Relaxed structures: CuAl with Pd on 2 of 10 Cu sites

The cell and atoms relaxed within their starting symmetry. The learned potential PET-MAD chose the sites of any additives.

The crystal (Al10Cu8Pd2), relaxed in r2SCAN:
{"group": "P-1", "cell": {"a": 6.393, "b": 6.43, "c": 8.187, "alpha": 71.4, "beta": 71.36, "gamma": 64.57}, "sites": [["Al", "1e", 0.5, 0.5, 0], ["Al", "1h", 0.5, 0.5, 0.5], ["Al", "2i", 0.0068, 0.2393, 0.4387], ["Al", "2i", 0.0075, 0.2374, 0.9383], ["Al", "2i", 0.4584, 0.8473, 0.6736], ["Al", "2i", 0.4634, 0.8529, 0.1701], ["Cu", "2i", 0.0088, 0.0039, 0.2477], ["Cu", "2i", 0.2283, 0.56, 0.8082], ["Cu", "2i", 0.2384, 0.5614, 0.2952], ["Cu", "2i", 0.2385, 0.28, 0.1204], ["Pd", "2i", 0.2412, 0.2778, 0.6202]]}
